Relaxed structures from a DFT study of a Si vacancy near the interface of SiO2 on the polar faces of 4H-SiC

They can include metastable forms and reference structures, such as a clean host or a free molecule. Learned potentials proposed many of the starting structures, and made any amorphous part.

A periodic cell (C91H8O63Si119), relaxed in r2SCAN:
281
Lattice="11.0972 0 0 -0.4268 11.089 0 -0.8096 0.6209 25.9901" pbc="T T T"
C 4.124 4.663 0.514
C 3.202 7.634 0.637
C 7.972 1.051 0.734
C 4.946 1.65 0.658
C 1.078 5.256 0.693
C 10.832 0.089 0.785
C 1.907 2.37 0.761
C 10.043 3.052 0.81
C 7.073 3.927 0.781
C 6.334 6.959 0.831
C 0.192 8.299 0.76
C 8.201 8.845 0.828
C 5.302 9.837 0.792
C 2.321 10.565 0.751
Si 3.646 2.913 1.241
Si 2.803 5.859 1.174
Si -0.231 6.534 1.165
Si 5.8 5.18 1.325
Si 1.899 8.823 1.331
Si 7.026 10.316 1.291
Si 1.458 0.653 1.384
Si 6.611 2.195 1.356
Si 0.641 3.574 1.387
Si 8.758 4.289 1.438
Si 4.897 8.113 1.36
Si 9.957 9.451 1.393
Si 4.032 11.059 1.368
Si 9.636 1.363 1.508
C 7.602 7.557 1.521
C 2.745 5.854 3.116
C -0.287 6.56 3.107
C 7.799 7.379 3.052
C 6.582 2.167 3.236
C 3.614 2.911 3.164
C 5.715 5.125 3.203
C 4.855 8.095 3.229
C 1.884 8.815 3.213
C 7.016 10.336 3.198
C 4.018 11.049 3.243
C 1.458 0.676 3.26
C 9.589 1.399 3.337
C 0.613 3.617 3.257
C 8.71 4.363 3.279
C 9.988 9.529 3.255
Si 5.3 3.402 3.844
Si 2.332 4.138 3.815
Si 10.428 4.865 3.847
Si 7.425 5.64 3.807
Si 4.432 6.361 3.824
Si 1.443 7.073 3.771
Si 9.537 7.794 3.788
Si 6.564 8.6 3.827
Si 6.153 0.447 3.863
Si 3.171 1.192 3.856
Si 0.199 1.906 3.917
Si 8.28 2.641 3.893
Si 3.581 9.319 3.863
Si 0.602 10.031 3.87
Si 8.712 10.759 3.896
C 5.3 3.395 5.742
C 2.33 4.136 5.725
C 10.43 4.865 5.734
C 7.427 5.628 5.709
C 4.433 6.359 5.723
C 1.456 7.079 5.693
C 9.553 7.805 5.702
C 6.572 8.581 5.728
C 6.151 0.431 5.753
C 3.168 1.186 5.757
C 0.186 1.908 5.79
C 8.28 2.641 5.771
C 3.585 9.316 5.755
C 0.603 10.04 5.762
C 8.707 10.765 5.773
Si 8.712 4.382 6.345
Si 5.716 5.13 6.345
Si -0.244 6.59 6.337
Si 7.848 7.344 6.344
Si 1.465 0.678 6.397
Si 9.564 1.406 6.383
Si 6.57 2.151 6.378
Si 3.599 2.906 6.382
Si 0.624 3.644 6.365
Si 2.736 5.86 6.359
Si 4.866 8.082 6.365
Si 1.882 8.802 6.367
Si 9.99 9.531 6.37
Si 6.998 10.291 6.391
Si 4.018 11.037 6.388
C 0.627 3.643 8.246
C 8.715 4.375 8.229
C 5.715 5.128 8.232
C -0.232 6.597 8.222
C 7.849 7.348 8.224
C 1.463 0.681 8.286
C 9.562 1.403 8.255
C 6.565 2.14 8.26
C 3.598 2.9 8.28
C 2.739 5.859 8.263
C 4.871 8.079 8.26
C 1.889 8.805 8.264
C 9.994 9.541 8.262
C 6.999 10.293 8.283
C 4.019 11.034 8.284
Si 10.023 3.121 8.842
Si 6.979 3.874 8.83
Si 9.147 6.128 8.815
Si 7.859 0.931 8.914
Si 4.866 1.665 8.938
Si 1.893 2.415 8.918
Si 4.018 4.625 8.906
Si 1.034 5.362 8.897
Si 6.151 6.846 8.881
Si 3.172 7.579 8.908
Si 0.181 8.311 8.89
Si 8.282 9.058 8.896
Si 5.294 9.797 8.92
Si 2.315 10.532 8.909
Si -0.68 11.274 8.899
C 10.036 3.108 10.706
C 6.972 3.862 10.683
C 9.148 6.132 10.668
C 7.864 0.934 10.826
C 1.892 2.422 10.826
C 4.024 4.624 10.817
C 1.036 5.356 10.812
C 6.153 6.843 10.781
C 3.178 7.58 10.818
C 0.179 8.307 10.785
C 8.282 9.058 10.794
C 5.296 9.796 10.826
C 2.313 10.535 10.801
C -0.682 11.284 10.795
C 4.865 1.663 10.867
Si 8.718 4.368 11.103
Si 1.458 0.686 11.41
Si 5.757 5.106 11.388
Si -0.272 6.574 11.395
Si 7.869 7.311 11.388
Si 1.882 8.81 11.42
Si 10 9.554 11.398
Si 7.007 10.291 11.444
Si 9.574 1.437 11.452
Si 6.592 2.177 11.451
Si 3.586 2.915 11.498
Si 0.589 3.635 11.454
Si 2.75 5.856 11.453
Si 4.888 8.072 11.464
Si 4.008 11.01 11.482
C 8.726 4.35 12.829
C 1.464 0.688 13.27
C 5.802 5.091 13.271
C -0.297 6.545 13.3
C 7.888 7.282 13.287
C 1.866 8.807 13.298
C 10.005 9.569 13.27
C 7.009 10.29 13.336
C 9.572 1.462 13.436
C 6.607 2.188 13.385
C 0.552 3.636 13.414
C 2.77 5.869 13.362
C 4.907 8.064 13.411
C 4.008 10.991 13.408
C 3.57 2.932 13.464
Si 7.623 5.449 13.803
Si 8.343 2.89 13.886
Si 10.182 4.804 13.857
Si 4.542 6.308 13.929
Si 1.408 7.083 13.902
Si 9.584 7.825 13.852
Si 0.607 10.056 13.893
Si 8.718 10.787 13.94
Si 6.158 0.44 13.973
Si 3.151 1.159 13.968
Si 0.213 1.884 14.002
Si 5.335 3.423 13.966
Si 2.234 4.206 14.048
Si 6.651 8.536 13.972
Si 3.545 9.225 14.04
C 8.705 4.417 15.155
H 1.248 7.154 15.349
O 9.529 7.954 15.485
O 0.664 10.222 15.541
O 6.057 0.458 15.592
O 2.946 1.041 15.601
O 5.502 3.63 15.6
O 4.781 6.169 15.56
O 6.98 8.571 15.607
O 8.725 10.526 15.575
O 0.416 1.667 15.666
O 1.984 4.488 15.668
O 3.322 8.948 15.661
Si 8.479 9.013 16.143
Si 1.523 0.554 16.233
H 8.685 4.456 16.241
Si 5.178 4.919 16.528
H 10.374 1.736 17.122
Si 2.392 5.136 17.107
O 2.437 6.753 17.106
Si 3.079 8.248 17.121
Si 6.214 0.748 17.16
O 7.431 1.79 17.36
O 3.873 4.571 17.417
O 6.272 5.284 17.658
O 8.758 8.952 17.711
O 4.87 1.435 17.769
O 4.543 8.177 17.795
O 1.221 11.507 17.835
O 6.086 10.399 17.86
O 9.997 1.509 17.984
O 2.095 9.111 18.078
O 1.495 4.58 18.336
Si 8.595 2.143 18.427
O 8.727 3.765 18.56
Si 5.584 9.065 18.64
O 8.956 6.478 18.73
Si 8.399 7.989 18.955
Si 1.486 10.333 18.951
O 6.786 8.068 19.059
Si 4.548 2.212 19.162
O 2.984 2.597 19.291
Si 5.877 5.04 19.254
O 5.482 3.484 19.41
Si 8.699 5.075 19.517
Si 1.875 3.703 19.661
H 4.824 5.935 19.723
O 0.076 10.024 19.669
O 8.155 1.438 19.821
O 4.862 9.565 19.983
O 7.215 5.233 20.147
O 0.515 3.005 20.207
O 2.517 10.675 20.178
O 4.97 1.175 20.323
O 9.062 8.594 20.288
O 9.786 4.869 20.692
Si 4.07 10.769 20.687
Si -0.987 9.69 20.84
O 2.434 4.648 20.883
Si 8.675 1.152 21.321
Si -0.516 3.601 21.322
O 9.272 10.98 21.352
O 9.525 2.47 21.762
O 1.046 6.677 21.787
O -0.201 9.023 22.095
Si 1.672 5.234 22.197
O 4.535 10.648 22.237
O 7.372 0.892 22.273
O 0.427 4.206 22.52
Si 0.241 7.65 22.8
Si 5.646 11.451 23.119
O 10.009 6.863 23.338
O 2.607 5.492 23.496
O 5.249 1.484 23.917
O 1.253 7.914 24.042
O 4.198 3.697 24.241
O 8.841 4.563 24.208
O 9.764 2.057 24.348
O 6.847 8.111 24.349
O 2.415 10.133 24.339
O 6.173 10.509 24.319
O -0.003 11.262 24.343
O 2.639 1.602 24.37
O 5.131 6.01 24.39
O 4.059 8.231 24.376
O 8.701 10.364 24.459
Si 3.734 5.173 24.624
Si 9.739 5.897 24.602
Si 4.102 2.2 24.771
Si 2.525 8.582 24.789
Si 5.435 7.514 24.922
Si 7.342 9.575 24.929
Si 1.509 11.334 24.9
Si 9.632 11.645 24.924
Si 8.808 3.161 25.076
O 7.447 2.179 25.332
O 0.115 5.522 25.252
H 1.01 3.012 25.657
H 6.288 4.528 25.679
H -0.627 8.984 25.656
H 4.463 10.464 25.691
O 9.044 6.743 25.825

A periodic cell (C91H8O63Si119, charge -1, net moment 1 μB), relaxed in r2SCAN:
281
Lattice="11.0972 0 0 -0.4268 11.089 0 -0.8096 0.6209 25.9901" pbc="T T T"
C 4.113 4.671 0.526
C 3.164 7.629 0.638
C 7.963 1.064 0.741
C 4.959 1.665 0.67
C 1.015 5.24 0.669
C 10.823 0.075 0.798
C 1.915 2.356 0.774
C 10.05 3.023 0.818
C 7.143 3.986 0.817
C 6.301 6.986 0.831
C 0.116 8.225 0.809
C 8.168 8.891 0.832
C 5.279 9.846 0.796
C 2.298 10.543 0.764
Si 10.614 6.377 1.129
Si 3.647 2.916 1.247
Si 2.744 5.856 1.168
Si 5.816 5.194 1.33
Si 1.832 8.783 1.34
Si 7.004 10.344 1.29
Si 1.447 0.643 1.391
Si 6.641 2.243 1.359
Si 0.633 3.559 1.379
Si 8.904 4.448 1.449
Si 4.861 8.121 1.358
Si 9.943 9.434 1.405
Si 4.014 11.065 1.373
Si 9.634 1.364 1.51
C 7.54 7.64 1.527
C 2.729 5.853 3.121
C 7.8 7.381 3.056
C 6.582 2.176 3.245
C 3.61 2.913 3.174
C 5.71 5.132 3.211
C -0.283 6.557 3.18
C 4.84 8.098 3.232
C 1.871 8.81 3.227
C 7.004 10.342 3.204
C 1.45 0.674 3.271
C 9.582 1.396 3.346
C 0.608 3.617 3.265
C 8.719 4.353 3.317
C 9.974 9.53 3.272
C 4.009 11.052 3.251
Si 5.298 3.407 3.845
Si 2.322 4.139 3.815
Si 7.429 5.632 3.8
Si 4.418 6.361 3.819
Si 1.42 7.066 3.784
Si 9.546 7.787 3.796
Si 6.556 8.6 3.822
Si 6.146 0.456 3.861
Si 3.163 1.194 3.858
Si 0.192 1.909 3.919
Si 8.283 2.65 3.901
Si 10.427 4.871 3.877
Si 3.565 9.319 3.863
Si 0.591 10.028 3.875
Si 8.704 10.761 3.9
C 5.297 3.398 5.75
C 2.326 4.137 5.734
C 7.424 5.632 5.716
C 4.428 6.36 5.727
C 1.457 7.081 5.717
C 9.544 7.809 5.721
C 6.565 8.582 5.732
C 6.145 0.435 5.759
C 3.162 1.188 5.765
C 0.181 1.908 5.799
C 8.276 2.639 5.786
C 10.432 4.859 5.769
C 3.578 9.319 5.761
C 0.597 10.039 5.774
C 8.7 10.767 5.784
Si 5.713 5.134 6.343
Si -0.246 6.59 6.343
Si 7.842 7.346 6.347
Si 1.459 0.678 6.399
Si 9.558 1.407 6.387
Si 6.567 2.152 6.381
Si 3.595 2.909 6.383
Si 0.621 3.642 6.375
Si 8.71 4.381 6.35
Si 2.732 5.862 6.364
Si 4.86 8.083 6.362
Si 1.878 8.801 6.373
Si 9.982 9.532 6.374
Si 6.992 10.293 6.39
Si 4.013 11.039 6.388
C 8.71 4.375 8.242
C 5.711 5.128 8.238
C -0.235 6.599 8.236
C 7.844 7.348 8.233
C 1.461 0.681 8.295
C 9.56 1.403 8.264
C 6.561 2.141 8.268
C 3.595 2.9 8.289
C 0.626 3.641 8.261
C 2.738 5.858 8.274
C 4.867 8.079 8.266
C 1.886 8.807 8.276
C 9.991 9.543 8.273
C 6.994 10.294 8.289
C 4.015 11.034 8.291
Si 10.02 3.122 8.846
Si 6.976 3.874 8.834
Si 9.143 6.129 8.82
Si 7.856 0.931 8.916
Si 4.864 1.665 8.939
Si 1.891 2.414 8.923
Si 4.016 4.625 8.909
Si 1.032 5.362 8.902
Si 6.147 6.847 8.882
Si 3.168 7.579 8.911
Si 0.178 8.312 8.895
Si 8.278 9.059 8.899
Si 5.29 9.797 8.921
Si 2.312 10.533 8.913
Si -0.683 11.275 8.904
C 10.034 3.108 10.715
C 6.969 3.862 10.691
C 9.146 6.132 10.676
C 7.862 0.934 10.832
C 1.892 2.421 10.836
C 4.022 4.623 10.825
C 1.035 5.356 10.821
C 6.151 6.843 10.787
C 3.177 7.58 10.825
C 0.178 8.308 10.794
C 8.281 9.057 10.801
C 5.294 9.796 10.831
C 2.312 10.535 10.809
C -0.683 11.284 10.803
C 4.864 1.662 10.874
Si 8.717 4.368 11.106
Si 1.457 0.686 11.414
Si 5.756 5.105 11.391
Si -0.273 6.574 11.398
Si 7.867 7.311 11.39
Si 1.881 8.81 11.423
Si 9.999 9.554 11.401
Si 7.006 10.29 11.445
Si 9.573 1.437 11.455
Si 6.591 2.176 11.453
Si 3.586 2.914 11.501
Si 0.588 3.634 11.458
Si 2.748 5.856 11.456
Si 4.886 8.072 11.465
Si 4.007 11.009 11.484
C 8.726 4.349 12.833
C 1.464 0.687 13.276
C 5.802 5.09 13.277
C -0.298 6.544 13.306
C 7.888 7.281 13.292
C 1.866 8.806 13.304
C 10.004 9.568 13.277
C 7.01 10.288 13.338
C 9.572 1.462 13.444
C 6.607 2.186 13.391
C 0.552 3.636 13.421
C 2.77 5.869 13.369
C 4.907 8.064 13.415
C 4.009 10.99 13.413
C 3.57 2.932 13.47
Si 7.623 5.449 13.807
Si 8.343 2.889 13.89
Si 10.182 4.804 13.861
Si 4.542 6.308 13.931
Si 1.407 7.082 13.906
Si 9.584 7.824 13.856
Si 0.607 10.055 13.897
Si 8.717 10.785 13.943
Si 6.161 0.437 13.973
Si 3.152 1.158 13.97
Si 0.214 1.883 14.006
Si 5.336 3.422 13.969
Si 6.65 8.535 13.973
Si 3.546 9.225 14.043
Si 2.236 4.205 14.051
C 8.705 4.418 15.159
H 1.247 7.153 15.354
O 9.528 7.951 15.489
O 0.666 10.221 15.547
O 6.072 0.442 15.592
O 2.952 1.04 15.604
O 5.504 3.63 15.604
O 4.786 6.171 15.564
O 6.978 8.569 15.609
O 8.723 10.524 15.579
O 0.422 1.666 15.671
O 1.991 4.486 15.673
O 3.326 8.947 15.665
Si 8.477 9.01 16.145
Si 1.529 0.553 16.235
H 8.685 4.456 16.246
Si 5.186 4.921 16.529
H 10.387 1.73 17.116
Si 2.399 5.135 17.11
O 2.438 6.753 17.108
Si 3.085 8.245 17.124
Si 6.232 0.73 17.159
O 7.45 1.769 17.36
O 3.883 4.578 17.421
O 6.282 5.284 17.657
O 8.754 8.947 17.712
O 4.887 1.419 17.757
O 4.55 8.165 17.795
O 1.235 11.506 17.835
O 6.097 10.382 17.863
O 10.014 1.501 17.979
O 2.107 9.111 18.082
O 1.508 4.574 18.338
Si 8.612 2.133 18.427
O 8.736 3.757 18.538
Si 5.588 9.052 18.646
O 8.961 6.471 18.722
Si 8.403 7.98 18.956
Si 1.495 10.333 18.955
Si 4.566 2.196 19.148
O 6.789 8.053 19.065
O 3.001 2.575 19.256
Si 5.894 5.028 19.254
O 5.498 3.47 19.393
Si 8.718 5.061 19.505
Si 1.903 3.683 19.653
H 4.845 5.92 19.733
O 0.076 10.028 19.652
O 8.18 1.437 19.826
O 4.859 9.553 19.982
O 7.236 5.212 20.142
O 0.545 2.985 20.196
O 2.523 10.673 20.183
O 4.985 1.163 20.31
O 9.068 8.591 20.282
O 9.819 4.851 20.658
Si 4.079 10.763 20.694
Si -0.974 9.683 20.836
O 2.497 4.608 20.869
Si 8.697 1.151 21.331
Si -0.48 3.595 21.312
O 9.284 10.969 21.352
O 1.176 6.692 21.711
O 9.562 2.464 21.754
O -0.162 8.999 22.056
Si 1.734 5.232 22.169
O 4.555 10.65 22.236
O 7.383 0.901 22.267
O 0.475 4.217 22.483
Si 0.298 7.609 22.727
O 10.102 6.715 23.128
Si 5.655 11.47 23.127
O 2.633 5.489 23.485
O 5.238 1.506 23.89
O 1.246 7.883 24.013
O 8.853 4.541 24.178
O 4.192 3.7 24.25
O 6.797 8.148 24.335
O 2.379 10.119 24.334
O 6.176 10.547 24.333
O -0.013 11.272 24.344
O 2.646 1.588 24.391
O 9.741 2.041 24.351
O 5.126 6.019 24.409
O 4.026 8.227 24.375
Si 9.76 5.904 24.489
O 8.695 10.359 24.458
Si 3.735 5.175 24.645
Si 4.105 2.204 24.786
Si 2.49 8.57 24.792
Si 5.409 7.531 24.929
Si 7.332 9.585 24.939
Si 1.494 11.326 24.916
Si 9.622 11.639 24.939
Si 8.807 3.169 25.089
O 0.094 5.499 25.222
O 7.43 2.194 25.336
O 9.083 6.937 25.512
H 1.012 3.003 25.67
H 6.353 4.603 25.713
H -0.702 8.924 25.706
H 4.439 10.474 25.695

A periodic cell (C91H8O63Si119), relaxed in r2SCAN:
281
Lattice="11.0972 0 0 -0.4268 11.089 0 -0.8096 0.6209 25.9901" pbc="T T T"
C 4.112 4.669 0.523
C 3.183 7.626 0.635
C 7.97 1.055 0.731
C 4.951 1.657 0.665
C 1.031 5.245 0.674
C 10.823 0.082 0.795
C 1.907 2.362 0.768
C 10.042 3.039 0.813
C 7.113 3.96 0.803
C 6.344 6.973 0.834
C 0.148 8.258 0.788
C 8.18 8.839 0.835
C 5.287 9.84 0.791
C 2.306 10.552 0.757
Si 10.71 6.45 1.134
Si 3.642 2.913 1.247
Si 2.76 5.854 1.173
Si 5.801 5.176 1.335
Si 1.861 8.803 1.339
Si 7.001 10.341 1.294
Si 1.451 0.648 1.39
Si 6.623 2.22 1.359
Si 0.63 3.565 1.382
Si 8.839 4.394 1.445
Si 4.864 8.126 1.363
Si 9.957 9.446 1.41
Si 4.016 11.066 1.372
Si 9.634 1.368 1.511
C 7.559 7.608 1.525
C 7.798 7.378 3.026
C 2.728 5.854 3.117
C -0.293 6.561 3.145
C 6.579 2.172 3.24
C 3.607 2.912 3.17
C 5.703 5.127 3.209
C 4.844 8.095 3.228
C 1.874 8.812 3.22
C 7.008 10.34 3.197
C 4.011 11.049 3.247
C 1.451 0.676 3.266
C 9.581 1.401 3.342
C 0.605 3.619 3.26
C 8.708 4.361 3.302
C 9.979 9.535 3.268
Si 5.292 3.401 3.849
Si 2.321 4.138 3.819
Si 7.414 5.625 3.808
Si 4.415 6.357 3.826
Si 1.424 7.07 3.78
Si 9.55 7.799 3.797
Si 6.546 8.611 3.827
Si 6.144 0.455 3.866
Si 3.163 1.194 3.861
Si 0.193 1.91 3.921
Si 8.277 2.649 3.901
Si 10.423 4.869 3.867
Si 3.566 9.321 3.867
Si 0.597 10.034 3.878
Si 8.707 10.766 3.903
C 5.296 3.395 5.746
C 2.325 4.136 5.73
C 7.422 5.63 5.711
C 4.426 6.358 5.724
C 1.453 7.08 5.705
C 9.545 7.806 5.71
C 6.57 8.577 5.722
C 6.146 0.432 5.755
C 3.163 1.186 5.762
C 0.181 1.908 5.795
C 8.275 2.64 5.779
C 10.428 4.862 5.753
C 3.58 9.316 5.758
C 0.598 10.039 5.769
C 8.701 10.767 5.778
Si 5.711 5.131 6.348
Si -0.247 6.589 6.344
Si 7.845 7.342 6.349
Si 1.46 0.679 6.403
Si 9.559 1.408 6.389
Si 6.566 2.151 6.384
Si 3.593 2.907 6.387
Si 0.62 3.643 6.375
Si 8.71 4.38 6.351
Si 2.729 5.859 6.365
Si 4.859 8.079 6.365
Si 1.877 8.8 6.375
Si 9.984 9.532 6.376
Si 6.995 10.293 6.393
Si 4.013 11.038 6.392
C 8.71 4.375 8.236
C 5.711 5.128 8.235
C -0.236 6.598 8.23
C 7.844 7.347 8.227
C 1.46 0.681 8.292
C 9.559 1.402 8.26
C 6.561 2.139 8.265
C 3.594 2.899 8.285
C 0.625 3.642 8.255
C 2.737 5.858 8.268
C 4.869 8.078 8.261
C 1.886 8.805 8.27
C 9.991 9.541 8.268
C 6.995 10.291 8.284
C 4.015 11.033 8.288
Si 10.02 3.121 8.847
Si 6.975 3.873 8.835
Si 9.144 6.128 8.821
Si 7.856 0.93 8.918
Si 4.863 1.665 8.942
Si 1.89 2.414 8.925
Si 4.014 4.625 8.911
Si 1.031 5.362 8.903
Si 6.147 6.846 8.884
Si 3.169 7.578 8.912
Si 0.178 8.311 8.896
Si 8.279 9.058 8.9
Si 5.29 9.797 8.923
Si 2.312 10.532 8.915
Si -0.683 11.274 8.905
C 10.034 3.107 10.711
C 6.969 3.862 10.688
C 9.146 6.131 10.673
C 7.862 0.933 10.829
C 1.89 2.421 10.832
C 4.022 4.623 10.821
C 1.035 5.356 10.817
C 6.151 6.842 10.784
C 3.177 7.58 10.821
C 0.178 8.307 10.79
C 8.281 9.057 10.797
C 5.294 9.795 10.829
C 2.311 10.534 10.806
C -0.684 11.283 10.8
C 4.863 1.662 10.871
Si 8.716 4.367 11.108
Si 1.456 0.686 11.415
Si 5.755 5.105 11.392
Si -0.273 6.573 11.4
Si 7.867 7.311 11.392
Si 1.881 8.81 11.424
Si 9.999 9.553 11.402
Si 7.006 10.29 11.447
Si 9.572 1.436 11.457
Si 6.59 2.176 11.454
Si 3.585 2.914 11.502
Si 0.587 3.634 11.46
Si 2.748 5.856 11.457
Si 4.886 8.071 11.467
Si 4.007 11.009 11.485
C 8.725 4.349 12.833
C 1.464 0.687 13.274
C 5.801 5.09 13.274
C -0.298 6.544 13.304
C 7.888 7.281 13.29
C 1.866 8.806 13.302
C 10.004 9.568 13.274
C 7.009 10.288 13.337
C 9.572 1.462 13.44
C 6.607 2.186 13.388
C 0.551 3.636 13.419
C 2.77 5.868 13.366
C 4.907 8.063 13.413
C 4.009 10.99 13.411
C 3.57 2.931 13.467
Si 7.622 5.448 13.807
Si 8.342 2.889 13.891
Si 10.181 4.803 13.861
Si 4.542 6.307 13.932
Si 1.407 7.082 13.906
Si 9.583 7.824 13.856
Si 0.607 10.055 13.897
Si 8.717 10.786 13.943
Si 6.16 0.438 13.974
Si 3.152 1.158 13.97
Si 0.213 1.883 14.006
Si 5.335 3.421 13.969
Si 6.65 8.535 13.974
Si 3.545 9.224 14.043
Si 2.235 4.205 14.052
C 8.704 4.417 15.159
H 1.248 7.152 15.354
O 9.528 7.952 15.488
O 0.666 10.221 15.545
O 6.067 0.447 15.593
O 2.95 1.041 15.603
O 5.504 3.629 15.602
O 4.785 6.169 15.563
O 6.979 8.569 15.609
O 8.724 10.525 15.578
O 0.419 1.665 15.67
O 1.99 4.486 15.672
O 3.325 8.945 15.664
Si 8.478 9.012 16.146
Si 1.528 0.554 16.235
H 8.684 4.456 16.245
Si 5.184 4.919 16.53
H 10.388 1.731 17.129
Si 2.398 5.134 17.111
O 2.438 6.751 17.109
Si 3.084 8.245 17.125
Si 6.229 0.736 17.16
O 7.449 1.774 17.36
O 3.881 4.573 17.422
O 6.28 5.281 17.658
O 8.757 8.951 17.712
O 4.887 1.427 17.765
O 4.549 8.169 17.796
O 1.232 11.508 17.835
O 6.095 10.387 17.864
O 10.014 1.505 17.992
O 2.104 9.11 18.082
O 1.506 4.573 18.34
Si 8.608 2.138 18.428
O 8.733 3.761 18.547
Si 5.589 9.055 18.644
O 8.965 6.476 18.726
Si 8.404 7.984 18.956
Si 1.495 10.334 18.952
O 6.79 8.057 19.064
Si 4.565 2.201 19.156
O 2.999 2.577 19.274
Si 5.89 5.033 19.255
O 5.494 3.477 19.408
Si 8.713 5.069 19.508
Si 1.897 3.685 19.655
H 4.84 5.928 19.73
O 0.078 10.032 19.659
O 8.17 1.442 19.829
O 4.866 9.554 19.986
O 7.231 5.223 20.145
O 0.539 2.991 20.205
O 2.524 10.673 20.182
O 4.985 1.166 20.318
O 9.068 8.595 20.285
O 9.809 4.859 20.671
Si 4.079 10.763 20.688
Si -0.977 9.69 20.834
O 2.481 4.618 20.876
Si 8.693 1.155 21.328
Si -0.491 3.6 21.314
O 9.282 10.975 21.359
O 1.146 6.693 21.732
O 9.553 2.469 21.764
O -0.172 9.014 22.07
Si 1.716 5.234 22.172
O 4.55 10.646 22.237
O 7.386 0.899 22.28
O 0.458 4.223 22.498
Si 0.284 7.626 22.739
Si 5.652 11.466 23.119
O 10.077 6.761 23.185
O 2.625 5.494 23.49
O 5.241 1.495 23.905
O 1.247 7.895 24.023
O 8.847 4.549 24.187
O 4.2 3.702 24.252
O 6.818 8.133 24.327
O 2.396 10.127 24.338
O 6.171 10.537 24.335
O -0.012 11.263 24.347
O 2.639 1.597 24.384
O 9.747 2.044 24.353
O 5.128 6.017 24.42
O 4.043 8.237 24.38
Si 9.758 5.902 24.514
O 8.697 10.35 24.479
Si 3.73 5.174 24.637
Si 4.101 2.202 24.776
Si 2.501 8.575 24.783
Si 5.421 7.53 24.913
Si 7.327 9.578 24.924
Si 1.498 11.331 24.907
Si 9.625 11.64 24.935
Si 8.806 3.167 25.079
O 0.1 5.505 25.233
O 7.434 2.184 25.336
O 9.078 6.888 25.599
H 1.008 3.007 25.664
H 6.324 4.567 25.7
H -0.669 8.953 25.685
H 4.443 10.47 25.69
